Relaxed structures from a DFT study of interstitial H near the interface of amorphous Al2O3 on amorphous InGaZnO4

They can include metastable forms and reference structures, such as a clean host or a free molecule. Learned potentials proposed many of the starting structures, and made any amorphous part.

A periodic cell (Al52Ga20HIn20O158Zn20, charge +1), relaxed in r2SCAN:
271
Lattice="11 0 0 0 11 0 0 0 25.6374" pbc="T T T"
Ga 8.283 3.646 0.303
O 7.586 9.438 0.261
O 0.281 9.893 0.26
In 2.565 3.905 0.482
Zn 6.865 0.189 0.602
Zn 3.546 0.51 0.653
O 5.722 7.149 0.691
Ga 5.679 5.236 1.039
O 8.973 5.223 1.073
In 10.94 6.105 1.071
In 3.563 7.466 1.083
O 1.393 7.692 1.118
In 9.433 9.058 1.071
O 5.872 3.138 1.171
O 3.833 5.341 1.3
O 3.076 2.167 1.624
O 9.086 2.575 1.612
O 3.384 9.774 1.558
Zn 10.993 2.857 1.678
O 0.413 0.924 1.789
Zn 1.517 9.625 1.823
O 0.908 4.48 2.183
O 5.817 0.191 2.296
O 9.778 7.453 2.438
Ga 5.856 2.009 2.566
O 8.926 10.405 2.69
O 6.401 5.429 2.817
Zn 8.521 5.514 2.925
O 4.327 7.694 3.074
Ga 10.493 0.211 3.208
Ga 2.887 1.984 3.425
In 4.395 9.86 3.419
Zn 8.893 2.667 3.521
O 0.59 9.674 3.578
O 7.197 1.912 3.829
O 1.3 6.753 3.762
Ga 10.912 7.922 3.82
O 4.654 2.605 3.875
Ga 1.447 4.889 3.934
Zn 5.048 4.597 3.995
In 6.141 7.243 4.037
O 3.014 0.314 4.129
O 1.7 3.003 4.34
O 9.428 4.306 4.333
In 7.535 10.831 4.327
Zn 3.07 7.106 4.497
O 6.136 9.287 4.51
O 10.163 1.367 4.599
O 3.297 5.153 4.605
O 8.04 6.58 4.662
H 8.872 7.107 4.861
Zn 1.827 10.123 5.104
O 3.237 8.837 5.265
Ga 5.713 2.329 5.515
Zn 0.055 2.991 5.547
O 6.259 4.107 5.513
O 10.214 7.753 5.469
O 0.836 4.89 5.837
O 8.854 10.123 5.828
O 6.63 0.855 6.027
In 8.311 4.764 6.018
O 5.345 6.753 5.967
In 2.751 4.006 6.363
O 4.127 2.321 6.574
Zn 0.15 6.477 6.666
O 0.928 10.656 6.746
In 9.93 0.596 6.804
In 4.695 8.525 6.768
In 8.776 8.375 6.965
Zn 2.732 0.933 7.107
O 1.419 2.506 7.133
O 9.652 2.719 7.053
Zn 5.65 5.357 7.341
O 9.232 6.292 7.38
O 4.296 10.511 7.351
O 1.517 7.554 7.566
O 7.364 4.392 7.844
O 6.847 8.811 7.757
In 6.435 10.95 7.857
O 3.982 4.527 7.993
Ga 0.9 9.236 7.965
O 8.468 0.421 8.414
Ga 4.369 2.737 8.535
In 8.073 2.58 8.615
O 10.139 8.96 8.558
O 6.042 1.931 8.699
In 0.225 3.138 8.768
O 4.217 8.28 8.872
O 3.302 1.213 9.074
Zn 8.381 5.57 9.064
Ga 3.855 10.154 9.193
O 10.915 1.104 9.303
O 5.976 6.11 9.271
Zn 2.351 7.308 9.294
O 1.988 9.788 9.361
O 9.437 3.902 9.67
In 6.261 8.164 9.734
O 5.627 10.392 9.914
Zn 1.626 0.597 9.986
O 1.659 3.966 9.994
O 8.296 7.16 10.231
Ga 10.013 7.932 10.156
Ga 4.742 5.281 10.348
In 9.41 0.217 10.44
O 4.513 3.426 10.382
O 0.49 6.917 10.372
Zn 5.982 1.404 10.61
O 7.935 1.725 10.684
O 3.242 6.402 10.702
Ga 2.833 3.061 11.175
O 9.776 9.381 11.32
O 2.128 1.437 11.611
In 1.163 5.373 11.633
In 9.157 3.049 11.727
O 3.408 9.338 11.801
O 5.425 5.923 12.027
Zn 7.505 6.388 12.005
Ga 4.199 7.502 11.966
O 5.905 8.454 11.979
O 5.151 1.236 12.29
O 10.984 3.663 12.295
Zn 5.009 10.327 12.347
O 10.088 1.017 12.437
O 2.792 4.258 12.547
O 8.111 4.663 12.452
Ga 0.884 1.259 12.929
Ga 9.802 8.963 13.133
O 8.302 7.803 13.253
Ga 2.272 9.107 13.267
Zn 4.337 4.885 13.433
O 0.531 8.281 13.423
O 3.217 7.332 13.482
Ga 5.941 2.029 13.704
O 7.809 2.202 13.736
O 0.503 5.637 13.652
Ga 6.682 8.466 13.81
O 1.505 10.757 13.813
O 5.872 3.836 14.008
Al 0.044 4.001 14.103
Al 7.724 4.101 14.079
O 6.246 10.221 14.061
O 0.783 2.379 14.343
O 9.512 10.008 14.608
Al 0.613 7.004 14.669
In 9.303 1.115 14.797
O 9.397 3.805 14.859
O 7.442 5.616 15.048
O 3.091 9.246 15.055
O 5.701 7.624 15.221
O 4.108 5.702 15.326
Al 3.618 7.521 15.304
O 5.323 1.467 15.387
O 10.187 7.284 15.649
Al 1.918 10.463 15.557
O 1.959 6.779 15.736
Al 6.174 10.941 15.678
O 3.045 3.389 15.771
Al 5.802 5.721 15.833
O 0.662 4.253 15.996
Al 1.376 2.503 16.063
Al 2.44 5.047 16.055
Al 8.62 6.528 16.062
Al 9.812 9.028 16.119
O 7.817 0.331 16.221
O 2.233 0.992 16.277
O 8.145 8.29 16.326
O 0.482 9.69 16.333
Al 4.574 2.777 16.399
O 10.494 1.878 16.51
Al 9.77 3.578 16.68
O 5.716 4.126 16.77
O 5.51 9.761 16.792
Al 6.489 8.236 16.938
O 8.041 2.827 17.245
O 8.909 5.162 17.191
O 3.939 7.672 17.277
O 6.639 6.409 17.367
Al 7.25 4.346 17.624
O 2.736 10.186 17.713
Al 7.872 1.167 17.779
O 2.499 5.202 17.829
O 4.271 1.957 17.916
Al 4.177 9.313 17.851
O 1.522 2.585 18.029
Al 1 9.601 18.04
Al 2.623 1.058 18.125
Al 2.709 6.873 18.314
O 10.309 3.528 18.487
O 1.357 7.964 18.537
O 10.152 9.107 18.466
O 6.456 0.542 18.637
Al 10.861 1.791 18.619
Al 1.146 4.302 18.647
O 6.727 8.511 18.713
O 0.845 0.206 18.808
O 9.294 0.824 18.758
O 0.115 5.757 18.874
Al 9.447 5.064 19.199
Al 7.193 6.8 19.154
Al 10.69 7.451 19.246
O 7.455 4.764 19.33
O 8.935 6.855 19.315
Al 5.096 1.532 19.459
O 4.538 9.348 19.635
Al 9.465 10.296 19.624
Al 6.364 9.98 19.789
O 3.318 0.908 19.878
O 3.437 6.736 19.927
O 1.869 4.232 20.34
O 0.432 1.914 20.421
O 5.98 2.813 20.438
O 5.936 6.398 20.355
O 7.983 10.168 20.494
Al 0.961 0.195 20.692
Al 4.824 7.767 20.735
Al 6.146 4.631 20.787
O 2.066 9.757 20.84
O 5.552 0.365 20.872
O 9.762 4.715 20.922
Al 3.742 10.492 20.926
O 0.102 7.485 20.98
Al 2.937 5.471 21.05
O 10.44 10.342 21.052
Al 1.284 2.98 21.468
O 6.18 8.788 21.462
O 4.368 4.577 21.635
Al 6.59 1.664 21.799
Al 0.04 5.784 21.792
Al 1.662 8.167 21.762
O 3.601 8.198 22.014
O 1.8 6.262 22.147
Al 7.589 9.604 22.121
O 8.265 2.321 22.226
O 7.193 4.84 22.295
Al 8.883 4.175 22.377
O 0.983 0.474 22.507
O 2.682 2.448 22.498
O 0.392 3.931 22.625
O 3.85 10.91 22.744
Al 10.606 10.227 22.849
Al 4.134 3.364 22.91
O 6.988 0.091 22.998
O 9.054 9.058 22.973
O 5.608 2.397 23.11
O 9.777 5.922 23.077
Al 2.452 0.838 23.296
O 0.774 8.861 23.266
O 5.034 6.409 23.644
Al 4.15 7.877 23.638
Al 6.588 5.725 23.714
Al 9.274 7.446 23.747
Al 5.341 10.79 23.704
Al 8.694 1.676 23.84
O 9.996 0.497 24.18
O 9.3 3.499 24.201
O 7.587 7.13 24.21
Al 0.086 3.875 24.323
O 5.374 9.094 24.254
O 4.055 3.448 24.682
O 2.833 8.023 24.763
O 2.127 0.512 24.956
Al 5.707 2.615 25.001
Al 1.053 8.385 25
O 6.678 4.55 25.089
O 5.18 0.78 25.186
O 7.498 1.902 25.159
O 1.005 5.097 25.176
O 10.279 7.649 25.197
Al 6.562 8.182 25.217
O 0.561 2.542 25.378
Al 0.429 0.716 25.523

A periodic cell (Al52Ga20HIn20O158Zn20, net moment 1 μB), relaxed in r2SCAN:
271
Lattice="11 0 0 0 11 0 0 0 25.6374" pbc="T T T"
Ga 8.285 3.704 0.244
O 7.584 9.465 0.24
O 0.271 9.923 0.233
In 2.558 3.935 0.476
Zn 6.885 0.222 0.63
O 5.703 7.163 0.635
Zn 3.563 0.548 0.657
O 8.993 5.318 0.918
Ga 5.664 5.279 1.05
In 10.971 6.135 1.131
In 3.563 7.509 1.056
O 1.378 7.73 1.109
In 9.415 9.063 1.103
O 5.868 3.224 1.172
O 3.819 5.382 1.29
O 3.37 9.798 1.532
O 3.082 2.205 1.612
O 9.042 2.71 1.633
Zn 10.957 2.88 1.634
O 0.385 0.965 1.739
Zn 1.5 9.672 1.806
O 0.91 4.459 2.165
O 5.784 0.29 2.266
Ga 5.87 2.092 2.57
O 9.639 7.466 2.586
O 8.866 10.517 2.582
Zn 8.428 5.54 2.735
O 6.415 5.553 2.849
O 4.307 7.71 3.047
Ga 10.437 0.277 3.148
Ga 2.904 2.017 3.412
In 4.358 9.894 3.408
O 0.495 9.708 3.5
Zn 8.9 2.8 3.569
O 1.176 6.708 3.646
O 7.204 1.995 3.841
O 4.655 2.663 3.879
Ga 1.402 4.861 3.935
Ga 10.866 7.952 3.921
Zn 5.059 4.65 4.027
O 2.969 0.338 4.093
O 9.274 4.578 4.21
In 6.019 7.304 4.235
O 1.696 2.995 4.341
Zn 2.95 7.12 4.313
O 6.129 9.354 4.347
In 7.503 10.882 4.27
O 10.144 1.449 4.538
H 8.615 7.123 4.519
O 3.266 5.181 4.561
Zn 1.706 10.184 5.037
O 3.067 8.836 5.146
O 7.91 6.955 5.165
Ga 5.733 2.371 5.526
O 6.261 4.168 5.547
Zn 0.169 2.89 5.637
O 10.629 8.014 5.703
O 8.839 10.1 5.705
O 0.845 4.884 5.828
O 6.595 0.848 6
In 8.396 4.812 6.064
O 5.139 6.815 6.106
In 2.794 4.04 6.359
O 4.126 2.317 6.564
In 9.847 0.575 6.736
Zn 0.329 6.502 6.73
O 0.918 10.729 6.733
In 8.798 8.293 6.839
O 9.64 2.743 6.987
In 3.975 8.294 6.96
Zn 2.75 0.907 7.1
O 1.47 2.533 7.171
Zn 5.672 5.395 7.39
O 9.446 6.23 7.406
O 4.193 10.392 7.366
O 1.806 7.641 7.588
In 6.396 10.841 7.781
O 7.404 4.452 7.872
O 7.027 8.814 7.866
Ga 0.889 9.258 7.886
O 3.997 4.516 8.009
O 8.45 0.44 8.367
Ga 4.376 2.726 8.531
O 10.178 8.912 8.511
O 6.036 1.895 8.643
In 8.053 2.578 8.581
In 0.246 3.131 8.787
O 3.3 1.196 9.096
Zn 8.529 5.554 9.065
O 4.2 8.312 9.085
O 5.929 6.12 9.296
Ga 3.86 10.208 9.261
O 10.904 1.123 9.354
O 1.952 9.765 9.364
Zn 2.268 7.549 9.564
O 9.456 3.86 9.669
In 6.306 8.157 9.713
O 5.636 10.434 9.933
Zn 1.6 0.574 10
O 1.69 3.932 10.025
Ga 10.01 7.94 10.119
O 8.333 7.104 10.247
In 9.367 0.202 10.396
O 4.531 3.411 10.386
Ga 4.705 5.28 10.354
O 0.501 6.943 10.403
Zn 5.985 1.399 10.577
O 7.928 1.725 10.673
O 3.2 6.378 10.782
Ga 2.867 3.012 11.194
O 9.771 9.383 11.297
O 2.133 1.398 11.629
In 1.215 5.348 11.63
In 9.163 3.033 11.719
O 3.403 9.343 11.805
O 5.426 5.919 12.039
Zn 7.507 6.363 11.987
Ga 4.219 7.5 11.98
O 5.911 8.46 11.989
O 5.154 1.244 12.28
O 10.981 3.67 12.295
Zn 5.041 10.33 12.297
O 10.073 1.02 12.485
O 8.112 4.643 12.456
O 2.816 4.197 12.578
Ga 0.881 1.257 12.94
Ga 9.805 8.947 13.101
O 8.307 7.787 13.251
Ga 2.286 9.125 13.282
Zn 4.35 4.876 13.432
O 0.543 8.285 13.416
O 3.235 7.357 13.502
Ga 5.938 2.028 13.699
O 0.564 5.627 13.654
O 7.803 2.202 13.755
Ga 6.689 8.467 13.797
O 1.496 10.759 13.84
O 5.875 3.833 14.032
Al 0.054 4.004 14.094
Al 7.729 4.092 14.083
O 6.264 10.224 14.059
O 0.807 2.395 14.345
O 9.511 9.993 14.578
Al 0.637 7.004 14.655
In 9.314 1.105 14.768
O 9.41 3.821 14.857
O 7.446 5.609 15.055
O 3.091 9.257 15.08
O 5.715 7.629 15.228
O 4.112 5.709 15.333
Al 3.627 7.53 15.313
O 5.328 1.467 15.391
O 10.197 7.276 15.621
Al 1.912 10.465 15.58
O 1.965 6.79 15.748
Al 6.187 10.944 15.671
O 3.05 3.395 15.783
Al 5.806 5.723 15.835
O 0.666 4.261 16.014
Al 8.634 6.522 16.049
Al 1.38 2.512 16.066
Al 2.446 5.054 16.057
Al 9.815 9.02 16.066
O 7.832 0.327 16.217
O 2.228 0.998 16.29
O 8.165 8.283 16.335
Al 4.58 2.78 16.399
O 0.464 9.696 16.351
O 10.498 1.883 16.506
Al 9.778 3.583 16.674
O 5.716 4.131 16.782
O 5.519 9.769 16.79
Al 6.5 8.241 16.933
O 8.046 2.834 17.238
O 8.916 5.17 17.193
O 3.948 7.681 17.28
O 6.639 6.415 17.372
Al 7.256 4.354 17.622
O 2.727 10.187 17.718
Al 7.881 1.172 17.77
O 2.507 5.214 17.832
Al 4.179 9.327 17.842
O 4.269 1.957 17.915
O 1.524 2.596 18.037
Al 2.619 1.063 18.132
Al 0.987 9.607 18.061
Al 2.715 6.885 18.311
O 10.308 3.536 18.489
O 1.361 7.966 18.54
O 10.17 9.116 18.523
O 6.463 0.552 18.632
Al 10.863 1.804 18.621
Al 1.148 4.316 18.639
O 6.74 8.524 18.709
O 0.847 0.225 18.815
O 9.297 0.837 18.762
O 0.114 5.766 18.875
Al 7.197 6.812 19.148
Al 9.45 5.071 19.203
O 7.46 4.766 19.33
O 8.936 6.859 19.322
Al 10.69 7.46 19.257
Al 5.095 1.534 19.455
O 4.544 9.361 19.627
Al 9.465 10.315 19.64
Al 6.368 9.99 19.784
O 3.32 0.91 19.881
O 3.444 6.754 19.926
O 1.875 4.253 20.331
O 5.937 6.41 20.342
O 0.434 1.935 20.431
O 5.971 2.824 20.426
O 7.981 10.186 20.5
Al 0.958 0.217 20.703
Al 4.83 7.781 20.732
Al 6.141 4.642 20.772
O 2.051 9.771 20.831
O 5.555 0.373 20.868
O 9.766 4.726 20.931
Al 3.737 10.487 20.932
Al 2.941 5.491 21.044
O 0.1 7.493 20.987
O 10.432 10.379 21.069
Al 1.294 3.008 21.464
O 6.186 8.797 21.457
O 4.368 4.587 21.619
Al 6.582 1.678 21.786
Al 0.049 5.797 21.807
Al 1.654 8.186 21.76
O 3.602 8.257 21.996
O 1.818 6.295 22.142
Al 7.588 9.619 22.126
O 8.252 2.338 22.202
O 7.183 4.864 22.279
Al 8.86 4.187 22.364
O 0.992 0.483 22.517
O 2.689 2.464 22.485
O 0.439 3.988 22.622
O 3.855 10.935 22.744
Al 4.135 3.384 22.901
Al 10.599 10.246 22.857
O 6.993 0.115 22.997
O 9.052 9.075 22.978
O 5.608 2.419 23.1
O 9.789 5.948 23.09
Al 2.46 0.864 23.297
O 0.758 8.87 23.263
O 5.018 6.444 23.578
Al 4.142 7.916 23.622
Al 6.57 5.76 23.69
Al 5.344 10.829 23.711
Al 8.678 1.691 23.818
Al 9.271 7.466 23.766
O 9.3 3.521 24.15
O 9.985 0.523 24.159
O 7.572 7.162 24.183
O 5.366 9.128 24.244
Al 0.08 3.937 24.312
O 4.053 3.482 24.669
O 2.819 8.05 24.745
O 2.135 0.554 24.959
Al 5.709 2.662 24.997
Al 1.036 8.412 25
O 6.665 4.581 25.055
O 5.189 0.826 25.182
O 7.503 1.948 25.151
O 1.002 5.141 25.186
O 10.258 7.677 25.231
Al 6.561 8.217 25.2
O 0.54 2.577 25.338
Al 0.425 0.746 25.496

A periodic cell (Al52Ga20HIn20O158Zn20, net moment 1 μB), relaxed in r2SCAN:
271
Lattice="11 0 0 0 11 0 0 0 25.6374" pbc="T T T"
O 7.565 9.507 0.187
O 0.351 9.933 0.2
Ga 8.347 3.837 0.308
In 2.609 3.916 0.478
Zn 6.943 0.274 0.686
Zn 3.585 0.525 0.685
O 5.734 7.191 0.684
In 9.448 9.229 0.919
O 5.809 3.221 1.149
Ga 5.685 5.29 1.075
In 0.048 6.098 1.138
In 3.6 7.515 1.071
O 1.374 7.728 1.131
O 9.04 5.436 1.162
O 3.834 5.392 1.281
O 3.08 2.182 1.636
O 9.094 2.759 1.607
Zn 0.006 2.874 1.642
O 3.363 9.777 1.559
O 0.394 0.954 1.72
Zn 1.49 9.658 1.851
O 0.983 4.438 2.161
O 5.797 0.297 2.324
O 8.799 10.642 2.406
Ga 5.785 2.128 2.568
O 9.424 7.85 2.748
O 6.371 5.497 2.865
Zn 8.384 5.619 3.006
Ga 10.376 0.289 3.096
O 4.26 7.66 3.094
H 8.628 8.166 3.212
Ga 2.833 2.025 3.437
Zn 8.87 2.819 3.534
O 0.441 9.745 3.515
In 4.292 9.848 3.463
O 0.928 6.697 3.61
O 7.157 2.078 3.802
O 4.579 2.683 3.889
Zn 4.947 4.679 4.003
Ga 1.293 4.846 3.976
O 2.926 0.336 4.093
Ga 10.796 8.052 4.09
In 7.368 10.929 4.124
Zn 2.798 7.11 4.239
O 9.371 4.498 4.295
In 5.991 7.264 4.325
O 6.078 9.329 4.35
O 1.598 2.98 4.363
O 10.099 1.45 4.483
O 3.149 5.196 4.549
O 7.934 6.866 4.97
O 2.925 8.803 5.121
Zn 1.66 10.251 5.074
O 8.783 10.027 5.426
Ga 5.665 2.406 5.525
O 6.154 4.208 5.535
Zn 0.092 2.954 5.687
O 6.504 0.841 5.905
O 0.821 4.92 5.884
O 10.674 8.135 5.875
In 8.271 4.95 6
O 5.027 6.8 6.147
In 2.757 4.064 6.406
In 9.746 0.527 6.492
O 4.087 2.327 6.59
In 8.637 8.226 6.623
O 0.817 10.752 6.742
Zn 0.259 6.498 6.824
O 9.658 2.63 7.007
In 3.828 8.264 6.957
Zn 2.68 0.936 7.15
O 1.447 2.548 7.194
O 4.088 10.378 7.318
Zn 5.629 5.385 7.403
O 9.367 6.281 7.407
O 1.726 7.648 7.639
In 6.295 10.814 7.674
O 7.385 4.42 7.821
O 6.987 8.8 7.785
Ga 0.775 9.264 7.883
O 3.97 4.507 8.045
O 8.387 0.393 8.126
In 8.055 2.539 8.522
O 6.035 1.865 8.628
Ga 4.374 2.711 8.565
O 10.077 9.026 8.623
In 0.214 3.052 8.831
O 3.285 1.169 9.127
Zn 8.485 5.506 9.059
O 4.164 8.31 9.067
Ga 3.828 10.202 9.235
O 5.912 6.104 9.287
O 1.908 9.749 9.348
O 10.897 1.109 9.536
Zn 2.229 7.596 9.611
O 9.405 3.803 9.657
In 6.283 8.145 9.666
O 5.65 10.388 9.822
O 1.688 3.883 10.019
In 9.31 10.903 9.984
Zn 1.591 0.501 10.118
Ga 9.97 7.888 10.15
O 8.294 7.067 10.242
O 4.532 3.404 10.389
Ga 4.68 5.272 10.355
O 0.468 6.903 10.387
Zn 6.075 1.266 10.552
O 8.03 1.5 10.579
O 3.187 6.391 10.781
Ga 2.874 2.982 11.198
O 9.76 9.362 11.309
In 1.207 5.311 11.606
O 2.159 1.378 11.696
In 9.172 2.833 11.725
O 3.379 9.352 11.812
O 5.429 5.918 12.029
Zn 7.521 6.272 11.98
Ga 4.22 7.499 11.976
O 5.89 8.477 11.969
O 5.197 1.218 12.242
O 10.943 3.668 12.255
O 8.114 4.526 12.401
Zn 5.004 10.319 12.371
O 2.837 4.208 12.543
O 10.105 1.06 12.763
Ga 0.926 1.261 13.039
Ga 9.8 8.935 13.108
O 8.307 7.741 13.227
Ga 2.29 9.117 13.312
Zn 4.349 4.88 13.434
O 0.552 8.27 13.415
O 3.256 7.356 13.511
Ga 5.924 2.029 13.684
O 0.609 5.596 13.657
O 7.779 2.175 13.762
Ga 6.695 8.437 13.765
O 1.529 10.747 13.903
O 5.871 3.832 14.03
Al 0.056 3.982 14.038
Al 7.75 4.05 14.059
O 6.261 10.193 14.06
O 0.987 2.509 14.343
Al 0.665 6.981 14.648
O 9.499 9.931 14.605
In 9.312 1.064 14.782
O 9.444 3.795 14.844
O 7.478 5.573 15.041
O 3.133 9.243 15.1
O 5.749 7.607 15.224
O 4.135 5.701 15.342
Al 3.658 7.516 15.321
O 5.324 1.447 15.378
O 10.226 7.236 15.615
Al 1.959 10.445 15.634
Al 6.196 10.93 15.663
O 3.083 3.404 15.831
Al 5.836 5.69 15.822
O 1.988 6.785 15.754
Al 8.662 6.49 16.04
Al 1.42 2.522 16.085
O 0.678 4.264 16.122
Al 2.465 5.054 16.082
Al 9.848 8.974 16.071
O 7.837 0.311 16.22
O 2.263 0.998 16.311
Al 4.609 2.763 16.408
O 8.203 8.24 16.364
O 0.49 9.667 16.37
O 10.545 1.868 16.485
Al 9.839 3.577 16.665
O 5.754 4.104 16.779
O 5.55 9.754 16.796
Al 6.526 8.217 16.929
O 8.086 2.811 17.239
O 8.943 5.148 17.195
O 3.978 7.672 17.291
O 6.656 6.39 17.37
Al 7.292 4.327 17.618
O 2.751 10.172 17.717
Al 7.912 1.155 17.77
Al 4.21 9.316 17.847
O 4.313 1.941 17.93
O 2.545 5.215 17.856
Al 2.653 1.059 18.144
O 1.555 2.578 18.066
Al 1.007 9.589 18.079
Al 2.749 6.882 18.323
O 10.329 3.516 18.504
O 10.199 9.099 18.549
O 6.5 0.537 18.647
Al 10.896 1.79 18.631
Al 1.164 4.31 18.615
O 1.39 7.954 18.566
O 6.756 8.504 18.714
O 0.878 0.206 18.834
O 9.331 0.817 18.761
O 0.133 5.754 18.887
Al 7.218 6.791 19.142
Al 9.471 5.053 19.203
O 7.482 4.744 19.331
O 8.956 6.841 19.329
Al 10.708 7.445 19.266
Al 5.138 1.524 19.47
O 4.57 9.352 19.637
Al 9.496 10.304 19.652
Al 6.4 9.976 19.785
O 3.35 0.904 19.895
O 3.479 6.748 19.936
O 1.892 4.247 20.329
O 0.457 1.916 20.449
O 5.973 6.396 20.356
O 6.017 2.806 20.459
O 8.01 10.171 20.512
Al 0.99 0.205 20.716
Al 4.861 7.769 20.736
Al 6.18 4.63 20.783
O 5.586 0.359 20.877
O 9.777 4.727 20.941
O 2.088 9.763 20.856
Al 3.776 10.486 20.937
Al 2.967 5.476 21.038
O 0.119 7.488 20.998
O 10.461 10.372 21.085
Al 1.319 3.005 21.459
O 6.212 8.781 21.471
O 4.399 4.583 21.623
Al 6.622 1.657 21.82
Al 0.069 5.793 21.797
Al 1.684 8.17 21.762
O 3.628 8.218 22.012
O 1.838 6.273 22.142
Al 7.608 9.615 22.137
O 8.294 2.343 22.268
O 7.213 4.856 22.309
Al 8.896 4.189 22.385
O 1.018 0.472 22.542
O 2.714 2.467 22.489
O 0.436 3.965 22.619
O 3.886 10.928 22.75
Al 4.171 3.378 22.901
Al 10.63 10.245 22.868
O 7 0.098 23.007
O 9.082 9.09 23.001
O 5.639 2.409 23.122
O 9.823 5.951 23.102
Al 2.499 0.865 23.295
O 0.78 8.849 23.27
O 5.048 6.415 23.643
Al 4.158 7.88 23.634
Al 6.614 5.762 23.716
Al 5.364 10.805 23.734
Al 9.302 7.472 23.764
Al 8.72 1.732 23.896
O 10.016 0.535 24.207
O 9.337 3.565 24.226
O 7.601 7.179 24.188
Al 0.132 3.94 24.314
O 5.359 9.104 24.252
O 4.093 3.482 24.668
O 2.839 8.019 24.765
O 2.192 0.568 24.961
Al 5.726 2.614 25.015
Al 1.073 8.396 25
O 6.768 4.651 25.135
O 5.207 0.799 25.209
O 7.515 1.957 25.19
O 1.046 5.152 25.177
Al 6.566 8.217 25.204
O 0.613 2.592 25.339
O 10.271 7.688 25.252
Al 0.487 0.767 25.485
